Relaxed structures from a DFT study of an O vacancy in amorphous In-Ga oxide (In:Ga = 3:1)

They can include metastable forms and reference structures, such as a clean host or a free molecule. Learned potentials proposed many of the starting structures, and made any amorphous part.

A periodic cell (Ga18In54O107, charge +2), relaxed in HSE06:
179
Lattice="13.2832 0 0 0 13.2832 0 0 0 13.2832" pbc="T T T"
In 10.894 2.026 0.142
O 5.408 2.435 0.091
O 7.021 4.846 0.099
In 0.699 2.801 0.212
O 2.973 11.786 0.175
O 0.334 0.688 0.324
O 13.072 5.062 0.291
O 10.043 11.274 0.292
O 12.649 11.291 0.311
O 4.032 4.766 0.35
O 5.53 7.589 0.408
In 12.237 7.222 0.822
O 5.423 12.859 0.996
Ga 9.284 12.794 1.217
In 9.523 5.406 1.317
Ga 11.309 10.115 1.333
In 4.26 1.323 1.535
Ga 8.322 8.799 1.501
O 2.924 8.894 1.486
O 10.724 0.577 1.642
In 6.757 3.406 1.606
O 7.654 1.528 1.668
O 12.098 2.926 1.675
O 6.815 9.795 1.792
In 12.988 12.727 1.907
O 8.48 7.063 2.009
In 2.793 10.985 2.002
O 1.655 3.207 2.109
In 5.09 8.55 2.19
O 12.29 8.744 2.316
In 3.21 4.654 2.408
O 11.282 6.051 2.411
O 9.74 9.518 2.447
In 12.989 4.696 2.535
O 1.393 5.873 2.524
In 6.403 11.683 2.495
O 4.929 3.217 2.711
O 8.211 4.465 2.721
O 1.048 11.356 2.797
O 11.631 11.394 2.795
O 3.993 6.538 2.934
O 4.566 10.654 2.909
O 8.527 12.326 2.879
In 2.127 7.686 3.07
O 3.164 0.767 3.193
In 11.56 1.95 3.466
O 13.176 0.662 3.663
In 7.888 0.994 3.726
In 10.753 7.896 3.678
In 7.599 6.191 3.755
O 6.022 13.209 3.843
In 1.563 2.163 3.934
O 6.245 7.853 3.873
In 13.137 10.129 3.978
In 9.979 11.189 4.009
O 9.707 2.016 4.241
O 12.881 3.472 4.294
O 3.682 8.628 4.332
O 0.73 8.273 4.406
Ga 4.328 0.139 4.494
O 3.021 3.874 4.707
Ga 4.649 6.998 4.668
O 8.847 7.723 4.782
O 7.069 2.521 4.923
In 5.15 3.44 4.86
O 5.722 5.486 4.882
O 11.314 9.607 4.889
Ga 4.461 10.226 4.851
O 6.31 10.396 4.95
Ga 7.385 8.84 5.223
O 11.451 6.741 5.285
O 3.707 11.894 5.286
In 8.963 3.447 5.502
O 8.747 10.351 5.523
O 8.274 5.337 5.569
O 4.504 1.53 5.73
O 0.463 11.235 5.698
O 10.956 12.325 5.712
In 13.05 13.235 5.823
O 8.197 0.186 5.912
O 1.498 1.36 5.855
In 0.024 7.197 6.047
O 11.797 1.679 6.23
O 3.58 6.693 6.289
In 7.295 11.654 6.343
In 12.432 3.698 6.419
O 0.648 5.241 6.414
In 9.758 6.606 6.534
In 2.629 4.844 6.581
O 6.53 7.912 6.647
In 10.523 10.216 6.716
In 10.064 0.651 6.842
Ga 3.017 1.654 6.848
O 10.49 4.466 6.841
O 4.277 9.712 6.75
In 6.677 1.553 6.876
In 6.556 5.761 6.891
O 5.874 3.706 7.003
O 1.344 8.598 7.069
Ga 3.134 8.293 7.171
Ga 0.714 10.347 7.271
O 5.839 12.787 7.282
O 8.767 2.379 7.391
In 3.92 11.774 7.379
O 10.194 8.353 7.648
O 3.018 3.215 7.814
O 13.157 12.841 7.972
O 3.221 0.351 8.092
O 12.628 6.901 8.098
O 12.328 10.028 8.109
O 7.409 10.462 8.081
O 8.327 5.985 8.169
O 9.905 11.623 8.181
In 5.84 9.126 8.328
O 2.062 11.063 8.305
O 13.015 3.743 8.522
In 9.218 4.097 8.613
Ga 11.667 8.315 8.735
O 5.497 5.772 8.777
O 6.153 1.641 8.882
O 3.782 8.315 8.948
Ga 0.183 5.526 8.956
In 5.559 3.575 9.122
O 2.091 5.418 9.119
In 11.684 12.023 9.109
In 1.526 13.148 9.129
O 10.825 0.846 9.176
O 4.795 11.081 9.233
Ga 8.548 11.05 9.364
In 5.858 12.98 9.511
In 2.148 3.36 9.809
In 12.188 2.365 9.905
O 7.42 4.243 9.896
Ga 7.205 6.325 9.868
O 6.814 8.203 9.91
O 7.934 12.731 9.868
In 3.901 6.46 9.982
O 0.941 1.665 10.058
In 3.015 10.299 10.09
O 10.388 3.639 10.267
O 11.484 8.309 10.51
In 9.224 0.88 10.558
O 4.109 3.529 10.635
O 12.983 5.565 10.736
O 2.359 12.32 10.787
O 9.28 10.365 10.868
O 12.193 11.39 10.95
O 8.64 6.279 11.101
O 1.459 9.474 11.126
O 5.655 6.373 11.317
O 5.338 0.02 11.476
In 9.799 7.959 11.72
In 12.813 9.436 11.72
O 8.099 2.034 11.78
In 8.249 4.165 11.786
O 2.932 6.774 11.766
O 4.163 9.63 11.84
In 11.46 4.76 11.918
In 6.146 8.573 11.883
O 12.315 2.785 12.024
O 1.896 3.793 11.999
O 6.581 10.601 12.004
O 10.646 0.4 12.061
In 1.191 5.802 12.182
Ga 8.371 10.821 12.42
Ga 3.801 3.255 12.482
In 4.862 11.606 12.532
Ga 11.403 12.061 12.456
In 1.905 13.262 12.491
In 2.549 8.589 12.703
In 6.718 0.861 12.872
O 8.347 8.9 12.93
O 10.621 6.379 12.962
O 0.598 7.755 12.979
Ga 5.446 5.843 13.073
O 11.304 8.945 13.094
O 2.894 1.709 13.215
O 9.83 3.835 13.197
O 8.043 12.573 13.167

A periodic cell (Ga18In54O107, charge +2), relaxed in r2SCAN:
179
Lattice="13.2832 0 0 0 13.2832 0 0 0 13.2832" pbc="T T T"
O 4.734 2.156 0.113
O 6.891 4.697 0.06
O 12.691 12.844 0.058
In 10.839 1.974 0.221
In 0.673 2.701 0.277
O 13.139 4.879 0.28
O 10.215 11.339 0.309
O 3.173 12.087 0.281
O 4.07 4.931 0.353
O 5.781 7.625 0.401
O 1.561 0.836 0.648
In 12.366 7.209 0.9
O 5.505 12.805 1.009
In 3.649 0.712 1.216
Ga 9.292 12.76 1.243
In 9.619 5.403 1.37
O 2.987 8.656 1.413
Ga 8.29 8.832 1.431
Ga 11.195 10.037 1.4
O 7.525 1.624 1.639
O 12.213 2.76 1.712
O 6.792 9.838 1.663
In 2.589 10.69 1.674
O 10.555 0.666 1.802
In 6.695 3.495 1.757
O 8.549 7.105 1.945
In 13.168 12.861 2.049
In 5.09 8.555 2.122
O 1.687 3.294 2.167
In 3.251 4.726 2.389
O 1.376 5.966 2.391
O 11.375 6.01 2.446
O 12.271 8.732 2.368
O 9.679 9.57 2.447
In 13.082 4.629 2.538
In 6.345 11.632 2.578
O 8.258 4.529 2.738
O 11.728 11.392 2.656
O 4.98 3.592 2.839
O 4.421 10.594 2.802
O 1.16 11.406 2.868
O 8.509 12.326 2.898
O 4.024 6.599 2.981
In 2.153 7.686 3.145
O 3.204 0.924 3.237
In 11.566 1.939 3.603
In 7.889 1.02 3.704
In 7.619 6.254 3.749
In 10.767 7.895 3.715
O 13.247 0.711 3.772
O 6.266 7.938 3.828
O 6.069 13.183 3.939
In 1.663 2.264 4.037
In 13.176 10.164 3.986
In 10.038 11.278 3.982
O 9.658 2.139 4.165
O 12.927 3.499 4.341
O 0.699 8.276 4.431
Ga 4.358 0.228 4.477
O 3.608 8.647 4.471
Ga 4.684 7.076 4.7
O 2.995 3.937 4.831
O 8.872 7.767 4.758
Ga 4.397 10.298 4.757
O 6.284 10.467 4.8
O 7.063 2.559 4.905
In 5.153 3.552 4.927
O 5.787 5.604 4.917
O 11.315 9.662 4.855
Ga 7.409 8.925 5.156
O 3.697 11.97 5.247
O 11.476 6.755 5.327
In 8.947 3.469 5.54
O 8.737 10.402 5.471
O 8.322 5.393 5.578
O 10.994 12.361 5.628
O 0.464 11.248 5.729
O 4.529 1.589 5.761
O 8.236 0.234 5.891
In 13.095 13.265 5.9
O 1.522 1.423 5.978
In 0.04 7.227 6.114
O 11.746 1.688 6.162
In 7.257 11.719 6.242
O 3.635 6.715 6.337
In 12.432 3.702 6.44
O 0.647 5.272 6.551
In 9.784 6.642 6.571
O 6.597 8.021 6.615
In 2.654 4.894 6.717
O 4.345 9.779 6.716
In 10.515 10.267 6.691
In 10.065 0.601 6.935
In 6.682 1.583 6.868
Ga 3.084 1.67 6.931
O 10.499 4.487 6.884
In 6.614 5.87 6.894
O 5.959 3.8 6.98
Ga 3.199 8.356 7.126
O 1.383 8.611 7.103
O 5.832 12.831 7.243
Ga 0.723 10.35 7.297
In 3.933 11.804 7.337
O 8.761 2.384 7.442
O 10.2 8.422 7.653
O 3.17 3.232 7.905
O 7.488 10.56 8.039
O 13.149 12.882 8.04
O 12.327 10.07 8.146
O 9.961 11.777 8.082
O 3.296 0.37 8.193
O 8.391 6.051 8.209
O 12.584 6.915 8.165
In 5.921 9.21 8.323
O 2.09 11.107 8.254
O 12.973 3.712 8.517
In 9.238 4.12 8.636
O 6.006 1.727 8.836
O 5.548 5.867 8.757
Ga 11.657 8.365 8.769
Ga 0.186 5.497 8.918
O 3.879 8.344 8.915
In 5.56 3.681 9.072
O 2.103 5.407 9.078
O 10.827 0.846 9.194
O 4.82 11.102 9.22
In 11.689 12.006 9.197
In 1.567 13.127 9.184
Ga 8.554 11.329 9.288
In 5.766 13.07 9.488
O 7.886 13.017 9.583
In 2.197 3.347 9.829
In 12.211 2.314 9.917
O 7.441 4.297 9.896
Ga 7.264 6.373 9.88
O 6.958 8.262 9.877
O 0.976 1.684 10.023
In 3.919 6.471 9.965
In 3.035 10.213 10.007
O 10.322 3.525 10.346
In 9.112 1.103 10.498
O 11.454 8.41 10.546
O 4.148 3.846 10.637
O 13.081 5.344 10.739
O 1.46 9.083 10.684
O 9.482 10.982 10.829
O 2.329 12.153 10.813
O 12.389 11.473 11.058
O 8.665 6.277 11.19
O 5.717 6.466 11.291
O 5.381 0.067 11.488
In 12.976 9.398 11.719
O 7.89 2.096 11.82
In 8.256 4.172 11.815
O 2.99 6.713 11.78
In 9.903 7.882 11.822
In 6.177 8.624 11.816
O 6.653 10.653 11.751
O 4.158 9.654 11.882
O 10.387 0.511 12.039
In 11.533 4.659 11.981
O 12.339 2.624 12.077
O 2.034 3.571 12.129
In 1.28 5.672 12.208
Ga 8.393 10.934 12.329
Ga 11.271 12.221 12.328
Ga 3.898 3.493 12.464
In 4.935 11.609 12.478
In 1.294 12.359 12.538
In 2.431 8.599 12.592
O 0.567 7.569 12.847
O 8.474 9.043 12.847
In 6.623 0.911 13.029
Ga 5.512 5.93 13.048
O 10.761 6.358 13.011
O 11.435 9.011 13.142
O 9.866 3.837 13.233
O 1.104 10.335 13.223
O 8.029 12.551 13.227

A periodic cell (Ga18In54O107, charge +2), relaxed in HSE06:
179
Lattice="13.2832 0 0 0 13.2832 0 0 0 13.2832" pbc="T T T"
O 6.913 4.701 0.039
O 4.836 2.202 0.103
O 12.81 12.934 0.12
In 10.868 2.007 0.234
In 0.71 2.74 0.222
O 1.818 1.011 0.295
O 4.09 4.926 0.348
O 13.164 4.896 0.272
O 10.316 11.365 0.34
O 3.216 12.075 0.348
O 5.76 7.636 0.395
In 12.344 7.203 0.893
O 5.551 12.815 0.987
In 3.718 0.753 1.171
Ga 9.334 12.739 1.254
In 9.61 5.402 1.377
O 2.97 8.678 1.43
Ga 8.267 8.815 1.443
Ga 11.153 9.987 1.422
O 7.54 1.632 1.64
O 12.236 2.768 1.699
In 6.679 3.487 1.716
O 6.777 9.822 1.699
In 2.565 10.702 1.713
O 10.616 0.647 1.794
O 8.534 7.091 1.955
In 5.077 8.55 2.132
In 12.984 12.781 2.13
O 1.692 3.276 2.158
In 3.26 4.716 2.387
O 11.376 5.984 2.431
O 12.223 8.691 2.389
In 13.094 4.623 2.525
O 1.404 5.927 2.451
O 9.643 9.556 2.468
In 6.336 11.63 2.563
O 8.225 4.532 2.714
O 11.659 11.32 2.718
O 4.997 3.607 2.838
O 4.415 10.595 2.81
O 1.075 11.37 2.853
O 8.523 12.334 2.898
O 4.024 6.597 2.978
In 2.158 7.672 3.143
O 3.213 0.9 3.184
In 11.562 1.978 3.59
In 7.881 1.021 3.696
In 10.751 7.881 3.739
O 13.206 0.71 3.761
In 7.606 6.237 3.753
O 6.26 7.918 3.832
O 6.067 13.176 3.91
In 1.672 2.238 3.999
In 13.153 10.127 4.028
In 9.99 11.247 4.023
O 9.66 2.13 4.179
O 12.901 3.502 4.334
O 0.699 8.256 4.421
Ga 4.353 0.218 4.45
O 3.615 8.643 4.46
Ga 4.676 7.066 4.7
O 3.005 3.91 4.813
O 8.857 7.749 4.767
Ga 4.402 10.291 4.761
O 6.285 10.453 4.818
O 7.06 2.536 4.917
In 5.16 3.543 4.922
O 5.772 5.596 4.938
O 11.296 9.642 4.889
Ga 7.392 8.903 5.169
O 3.711 11.967 5.244
O 11.465 6.759 5.345
In 8.93 3.457 5.548
O 8.725 10.381 5.508
O 8.31 5.378 5.574
O 10.969 12.355 5.638
O 4.517 1.58 5.731
O 0.429 11.255 5.737
O 8.219 0.219 5.903
O 1.52 1.393 5.916
In 13.076 13.27 5.91
In 0.034 7.221 6.113
O 11.748 1.684 6.199
In 7.242 11.708 6.25
O 3.598 6.713 6.325
In 12.41 3.715 6.434
O 0.638 5.27 6.514
In 9.769 6.634 6.572
O 6.577 8.004 6.623
In 2.632 4.886 6.667
O 4.327 9.779 6.717
In 10.51 10.255 6.72
In 10.054 0.598 6.916
In 6.673 1.57 6.866
Ga 3.064 1.672 6.891
O 10.479 4.483 6.871
In 6.608 5.854 6.901
O 5.96 3.787 6.986
Ga 3.177 8.358 7.119
O 1.366 8.633 7.073
O 5.826 12.825 7.245
Ga 0.707 10.367 7.309
In 3.924 11.808 7.335
O 8.765 2.38 7.437
O 10.217 8.402 7.662
O 3.111 3.236 7.854
O 7.461 10.557 8.038
O 3.258 0.371 8.147
O 9.967 11.775 8.1
O 13.147 12.861 8.053
O 8.381 6.036 8.202
O 12.621 6.934 8.171
O 12.318 10.075 8.163
In 5.896 9.208 8.309
O 2.087 11.11 8.25
O 12.917 3.752 8.506
In 9.248 4.115 8.635
O 5.991 1.71 8.82
O 5.549 5.849 8.768
Ga 11.67 8.362 8.786
Ga 0.183 5.503 8.938
O 3.859 8.341 8.903
In 5.603 3.67 9.08
O 2.095 5.398 9.099
O 10.834 0.853 9.24
O 4.803 11.111 9.215
In 11.685 12.014 9.219
In 1.562 13.15 9.183
Ga 8.544 11.308 9.277
In 5.775 13.062 9.488
O 7.886 12.992 9.614
In 2.232 3.354 9.816
In 12.208 2.349 9.911
O 7.462 4.292 9.9
Ga 7.258 6.379 9.881
O 6.899 8.26 9.873
O 0.97 1.727 9.963
In 3.912 6.482 9.951
In 3.012 10.233 10.004
O 10.346 3.592 10.343
In 9.138 1.031 10.541
O 4.178 3.785 10.615
O 11.46 8.427 10.561
O 1.444 9.115 10.704
O 13.064 5.393 10.75
O 9.437 10.913 10.807
O 2.32 12.168 10.796
O 12.373 11.503 11.085
O 8.656 6.298 11.185
O 5.699 6.462 11.291
O 5.419 0.041 11.492
In 12.974 9.435 11.741
O 7.937 2.084 11.814
In 8.282 4.169 11.805
O 2.979 6.759 11.755
In 9.908 7.886 11.821
In 6.1 8.614 11.796
O 6.633 10.609 11.827
O 4.133 9.677 11.87
In 11.541 4.677 11.982
O 10.433 0.522 12.088
O 12.346 2.654 12.067
O 2.06 3.654 12.086
In 1.279 5.715 12.183
Ga 8.389 10.906 12.317
Ga 11.38 12.284 12.412
Ga 3.916 3.493 12.45
In 4.94 11.608 12.494
In 2.418 8.632 12.599
In 1.397 12.425 12.569
O 0.579 7.587 12.891
O 8.533 9.059 12.886
In 6.675 0.896 13.016
O 10.748 6.356 13.009
Ga 5.529 5.931 13.05
O 9.874 3.844 13.239
O 11.451 8.999 13.155
O 1.122 10.386 13.212
O 8.09 12.531 13.218

A periodic cell (Ga18In54O107, charge +2), relaxed in r2SCAN:
179
Lattice="13.2832 0 0 0 13.2832 0 0 0 13.2832" pbc="T T T"
O 6.946 4.789 0.083
In 10.924 2.02 0.195
O 5.254 2.339 0.206
In 0.695 2.85 0.236
O 0.211 0.716 0.306
O 3.991 4.795 0.322
O 13.076 5.074 0.303
O 12.694 11.248 0.298
O 10.076 11.272 0.287
O 3.034 12.283 0.349
O 5.509 7.593 0.36
In 12.257 7.188 0.852
O 5.572 12.735 0.987
Ga 9.298 12.794 1.195
In 4.022 0.926 1.288
In 9.526 5.353 1.35
Ga 11.324 10.097 1.333
Ga 8.339 8.788 1.453
O 2.894 8.932 1.469
O 7.664 1.554 1.64
O 10.751 0.544 1.671
O 12.084 2.947 1.741
In 6.649 3.4 1.651
O 6.819 9.772 1.717
In 2.777 11.018 1.935
In 12.991 12.737 1.914
O 8.447 7.045 1.951
O 1.631 3.253 2.143
In 5.088 8.537 2.153
O 12.323 8.734 2.327
In 3.224 4.697 2.392
O 11.275 6.039 2.447
O 9.744 9.501 2.427
O 1.395 5.913 2.528
In 13.009 4.696 2.587
In 6.433 11.597 2.6
O 8.184 4.445 2.733
O 4.923 3.465 2.813
O 1.056 11.36 2.81
O 11.651 11.375 2.786
O 8.529 12.319 2.848
O 3.999 6.62 2.917
O 4.537 10.62 2.882
In 2.11 7.733 3.093
O 3.176 0.802 3.171
In 11.591 1.944 3.548
O 13.222 0.661 3.687
In 7.883 1.009 3.704
In 7.581 6.189 3.746
In 10.753 7.873 3.683
O 6.236 7.895 3.864
O 6.039 13.194 3.872
In 1.603 2.214 3.992
In 13.136 10.119 3.983
In 9.985 11.196 3.99
O 9.694 2.042 4.194
O 12.933 3.482 4.368
O 3.612 8.645 4.417
Ga 4.337 0.174 4.474
O 0.702 8.254 4.456
Ga 4.639 7.04 4.681
O 2.968 3.89 4.829
O 8.845 7.712 4.763
Ga 4.432 10.246 4.83
O 7.058 2.53 4.924
In 5.129 3.495 4.902
O 5.73 5.551 4.903
O 11.305 9.586 4.886
O 6.3 10.429 4.864
Ga 7.394 8.856 5.192
O 11.451 6.697 5.294
O 3.692 11.92 5.26
In 8.974 3.429 5.514
O 8.73 10.348 5.49
O 8.296 5.331 5.577
O 4.496 1.538 5.74
O 0.483 11.207 5.711
O 10.974 12.305 5.67
In 13.065 13.213 5.826
O 8.212 0.185 5.874
O 1.497 1.36 5.914
In 0.006 7.176 6.092
O 11.763 1.649 6.202
O 3.588 6.701 6.321
In 7.276 11.671 6.301
In 12.457 3.628 6.493
O 0.619 5.223 6.629
In 9.768 6.594 6.558
O 6.55 7.951 6.637
In 2.647 4.857 6.723
O 4.304 9.732 6.747
In 10.51 10.226 6.703
In 10.05 0.58 6.904
Ga 3.033 1.641 6.89
In 6.67 1.556 6.865
O 10.522 4.436 6.902
In 6.573 5.79 6.89
O 5.861 3.738 6.995
O 1.341 8.565 7.131
Ga 3.148 8.314 7.165
Ga 0.701 10.314 7.285
O 5.83 12.794 7.267
O 8.752 2.35 7.404
In 3.926 11.776 7.363
O 10.157 8.377 7.659
O 3.065 3.172 7.912
O 7.444 10.471 8.042
O 13.132 12.854 7.983
O 3.237 0.335 8.143
O 12.546 6.884 8.117
O 12.306 10.033 8.126
O 9.896 11.716 8.107
O 8.341 5.992 8.186
In 5.873 9.143 8.334
O 2.063 11.04 8.298
O 13.164 3.605 8.643
In 9.199 4.066 8.634
O 5.495 5.805 8.756
Ga 11.628 8.323 8.755
O 6.081 1.667 8.856
Ga 0.196 5.501 8.896
O 3.802 8.343 8.963
In 5.503 3.596 9.112
O 2.118 5.429 9.071
In 11.661 12.001 9.143
In 1.527 13.055 9.138
O 10.812 0.818 9.198
O 4.817 11.08 9.239
Ga 8.533 11.148 9.319
In 5.795 13.027 9.524
In 2.083 3.312 9.841
O 7.891 12.826 9.757
O 7.39 4.251 9.894
Ga 7.21 6.322 9.874
O 6.883 8.222 9.91
In 12.189 2.265 9.995
In 3.898 6.449 9.966
In 3.046 10.249 10.076
O 0.969 1.483 10.29
O 10.383 3.588 10.286
O 11.468 8.362 10.531
In 9.206 0.861 10.616
O 4.086 3.566 10.662
O 12.949 5.596 10.683
O 9.405 10.616 10.815
O 2.426 12.239 10.813
O 12.333 11.452 10.966
O 8.651 6.25 11.117
O 1.477 9.424 11.101
O 5.672 6.394 11.288
O 5.316 0.098 11.506
O 8.047 2.052 11.776
In 8.23 4.155 11.799
O 2.948 6.762 11.759
In 9.83 7.901 11.754
In 12.835 9.456 11.759
O 1.843 3.846 11.947
In 11.441 4.753 11.891
In 6.199 8.61 11.881
O 4.16 9.706 11.934
O 6.626 10.662 11.881
O 10.726 0.431 12.041
O 12.327 2.811 12.059
In 1.156 5.83 12.138
In 1.703 0.077 12.311
Ga 8.411 10.881 12.356
Ga 3.765 3.27 12.496
In 4.874 11.643 12.508
Ga 11.443 12.073 12.456
In 2.56 8.554 12.703
In 6.728 0.894 12.939
O 8.36 8.94 12.86
Ga 5.423 5.842 13.034
O 10.628 6.35 12.992
O 0.592 7.767 12.975
O 8.161 12.664 13.035
O 2.722 1.776 13.121
O 11.3 8.914 13.115
O 9.828 3.811 13.202

A periodic cell (Ga18In54O107, charge +2), relaxed in HSE06:
179
Lattice="13.2832 0 0 0 13.2832 0 0 0 13.2832" pbc="T T T"
O 6.929 4.761 0.065
In 10.922 2.019 0.18
O 5.255 2.313 0.217
In 0.701 2.835 0.22
O 0.237 0.712 0.328
O 3.995 4.776 0.318
O 13.094 5.061 0.303
O 10.067 11.257 0.297
O 12.676 11.278 0.306
O 5.511 7.582 0.367
O 3.056 12.224 0.368
In 12.262 7.198 0.845
O 5.572 12.722 0.997
Ga 9.305 12.776 1.207
In 4.037 0.904 1.283
Ga 11.327 10.096 1.335
In 9.55 5.359 1.362
Ga 8.349 8.778 1.466
O 2.892 8.914 1.469
O 10.733 0.561 1.664
O 7.642 1.562 1.662
O 12.079 2.949 1.719
In 6.655 3.405 1.651
O 6.83 9.757 1.753
In 12.975 12.734 1.923
O 8.457 7.036 1.96
In 2.78 10.981 1.963
O 1.637 3.241 2.129
In 5.101 8.521 2.162
O 12.313 8.732 2.322
In 3.233 4.689 2.394
O 11.298 6.043 2.437
O 9.752 9.494 2.434
O 1.414 5.894 2.549
In 13.022 4.69 2.566
In 6.438 11.589 2.6
O 8.186 4.463 2.718
O 4.954 3.516 2.822
O 1.05 11.352 2.791
O 11.642 11.375 2.79
O 3.999 6.619 2.929
O 4.546 10.598 2.886
O 8.537 12.318 2.864
In 2.122 7.717 3.1
O 3.207 0.806 3.161
In 11.573 1.96 3.512
O 13.191 0.671 3.673
In 7.883 1.007 3.71
In 7.584 6.19 3.748
In 10.767 7.89 3.688
O 6.238 7.88 3.872
O 6.052 13.177 3.871
In 1.597 2.2 3.962
In 13.139 10.13 3.987
In 9.989 11.195 4.003
O 9.699 2.035 4.225
O 12.903 3.48 4.339
O 0.706 8.266 4.43
O 3.622 8.642 4.43
Ga 4.353 0.172 4.475
Ga 4.639 7.036 4.691
O 2.983 3.87 4.804
O 8.847 7.715 4.76
Ga 4.449 10.239 4.844
O 7.059 2.519 4.931
In 5.141 3.497 4.906
O 5.724 5.551 4.93
O 11.309 9.607 4.888
O 6.312 10.419 4.886
Ga 7.396 8.849 5.205
O 11.455 6.739 5.303
O 3.719 11.917 5.266
In 8.953 3.435 5.517
O 8.737 10.353 5.505
O 8.284 5.335 5.571
O 4.505 1.542 5.731
O 0.467 11.232 5.702
O 10.961 12.322 5.678
In 13.054 13.234 5.822
O 8.204 0.187 5.902
O 1.509 1.344 5.863
In 0.019 7.198 6.08
O 11.779 1.664 6.238
O 3.571 6.703 6.325
In 7.28 11.668 6.315
In 12.429 3.675 6.457
O 0.624 5.244 6.526
In 9.759 6.599 6.538
O 6.552 7.949 6.649
In 2.62 4.857 6.661
In 10.514 10.227 6.708
O 4.309 9.74 6.762
In 10.054 0.61 6.871
In 6.671 1.554 6.872
Ga 3.025 1.658 6.857
O 10.494 4.458 6.87
In 6.57 5.788 6.901
O 5.881 3.732 7.008
O 1.344 8.608 7.091
Ga 3.141 8.327 7.161
Ga 0.7 10.354 7.283
O 5.836 12.79 7.276
O 8.76 2.366 7.403
In 3.929 11.789 7.37
O 10.177 8.365 7.64
O 3.023 3.196 7.861
O 13.145 12.822 7.974
O 3.218 0.348 8.104
O 12.606 6.91 8.122
O 12.308 10.034 8.118
O 7.427 10.484 8.063
O 9.909 11.695 8.126
O 8.334 5.988 8.184
In 5.866 9.148 8.332
O 2.068 11.061 8.303
O 13.055 3.689 8.569
In 9.207 4.082 8.627
Ga 11.638 8.323 8.742
O 5.491 5.788 8.771
O 6.075 1.659 8.853
Ga 0.181 5.51 8.933
O 3.789 8.35 8.958
In 5.537 3.593 9.125
O 2.097 5.414 9.107
In 11.669 12.019 9.134
In 1.524 13.114 9.121
O 10.825 0.832 9.219
O 4.795 11.108 9.253
Ga 8.541 11.146 9.327
In 5.818 13.024 9.531
In 2.133 3.331 9.832
O 7.906 12.823 9.777
In 12.185 2.328 9.944
O 7.408 4.25 9.903
Ga 7.205 6.322 9.879
O 6.838 8.212 9.911
In 3.894 6.472 9.955
O 0.946 1.589 10.148
In 3.026 10.286 10.086
O 10.386 3.628 10.278
O 11.451 8.344 10.517
In 9.22 0.857 10.62
O 4.107 3.512 10.659
O 12.954 5.585 10.716
O 9.367 10.586 10.831
O 2.347 12.276 10.805
O 12.27 11.417 10.96
O 8.634 6.261 11.129
O 1.471 9.467 11.133
O 5.652 6.394 11.293
O 5.352 0.057 11.518
O 2.932 6.775 11.741
In 12.818 9.435 11.726
O 8.066 2.043 11.784
In 8.239 4.153 11.803
In 9.831 7.891 11.763
In 11.454 4.745 11.913
In 6.181 8.587 11.884
O 4.141 9.714 11.929
O 6.619 10.614 11.936
O 12.321 2.795 12.043
O 1.865 3.828 11.96
O 10.691 0.41 12.072
In 1.173 5.81 12.147
In 1.719 0.006 12.392
Ga 8.403 10.857 12.377
Ga 3.772 3.241 12.499
In 4.903 11.621 12.532
Ga 11.417 12.053 12.455
In 2.549 8.556 12.699
In 6.743 0.889 12.949
O 8.376 8.921 12.88
Ga 5.419 5.829 13.032
O 10.642 6.348 12.994
O 0.594 7.746 12.965
O 2.737 1.733 13.114
O 11.319 8.919 13.105
O 8.138 12.633 13.079
O 9.833 3.82 13.206
